Relaxed structures: P42/nmc ZrO2(100) on F-43m BeSe(110)

1 cell of ZrO2(100) on 1 of BeSe(110), with [010] along [1-10]; the film is strained by +1.4% and −0.9% in the plane and −0.3% along its normal. The learned potential PET-MAD placed the film on the substrate, for up to three pairs of terminations. DFT then relaxed up to 6 Å on each side of the interface, with the rest of the substrate held and the rest of the film rigid, and the same atoms of each slab alone.

The interface (10 Be, 22 O, 10 Se and 11 Zr atoms), relaxed in r2SCAN+rVV10:
53
Lattice="3.6455 0 0 0 5.1555 0 0 0 50.4" pbc="T T F"
Se 0.002 1.208 7.029
Be 1.825 2.209 7.577
Be 0.003 0.011 8.907
Se 1.824 3.871 8.969
Se 0.001 1.28 10.776
Be 1.824 2.573 10.798
Be 0 0 12.597
Se 1.823 3.867 12.597
Se 0 1.289 14.42
Be 1.823 2.578 14.42
Be 0 0 16.243
Se 1.823 3.867 16.243
Se 0 1.289 18.066
Be 1.823 2.578 18.066
Be 3.645 0.005 19.909
Se 1.822 3.874 19.855
Be 1.822 2.557 21.623
Se 3.644 1.283 21.765
Se 1.821 3.874 23.386
Be 3.644 5.121 23.728
O 3.644 0.653 25.158
Zr 1.819 2.22 25.582
O 3.642 3.097 25.745
Zr 3.643 4.704 27.094
O 1.821 0.973 27.182
O 1.82 3.625 27.261
O 3.643 0.479 28.971
Zr 1.82 2.055 29.02
O 3.643 3.045 29.018
O 1.82 0.989 30.763
O 1.82 3.574 30.763
Zr 3.643 4.582 30.764
O 3.642 0.452 32.557
Zr 1.819 2.015 32.556
O 3.643 3.023 32.557
O 1.82 0.989 34.349
O 1.82 3.574 34.349
Zr 3.643 4.582 34.35
O 3.642 0.452 36.143
Zr 1.819 2.015 36.142
O 3.643 3.023 36.143
O 1.82 0.989 37.935
O 1.82 3.574 37.935
Zr 3.643 4.582 37.936
Zr 1.816 2.075 39.62
O 3.641 3.003 39.611
O 0.001 0.443 39.763
O 1.823 1.168 41.53
O 1.821 3.782 41.549
Zr 0 4.973 41.798
Zr 1.821 2.443 43.076
O 3.645 1.127 43.35
O 3.644 3.56 43.398

The strained slab of P42/nmc ZrO2(100) alone (22 O and 11 Zr atoms), relaxed in r2SCAN+rVV10:
33
Lattice="3.6455 0 0 0 5.1555 0 0 0 32" pbc="T T F"
O 3.642 1.098 7.015
O 3.642 3.536 6.97
Zr 1.819 2.409 7.279
Zr 3.642 4.939 8.564
O 1.819 1.126 8.818
O 1.819 3.741 8.815
O 3.643 0.437 10.589
Zr 1.817 2.061 10.721
O 3.64 2.997 10.73
O 1.818 0.972 12.413
O 1.818 3.556 12.413
Zr 3.642 4.564 12.414
O 3.64 0.434 14.207
Zr 1.817 1.997 14.207
O 3.641 3.006 14.207
O 1.818 0.972 15.999
O 1.818 3.556 15.999
Zr 3.642 4.564 16
O 3.64 0.434 17.793
Zr 1.817 1.997 17.792
O 3.641 3.006 17.793
O 1.818 0.972 19.585
O 1.818 3.556 19.585
Zr 3.642 4.564 19.585
Zr 1.814 2.058 21.27
O 3.639 2.985 21.261
O 3.645 0.426 21.413
O 1.821 1.15 23.18
O 1.819 3.765 23.199
Zr 3.644 4.955 23.448
Zr 1.819 2.425 24.726
O 3.643 1.109 25
O 3.642 3.542 25.048
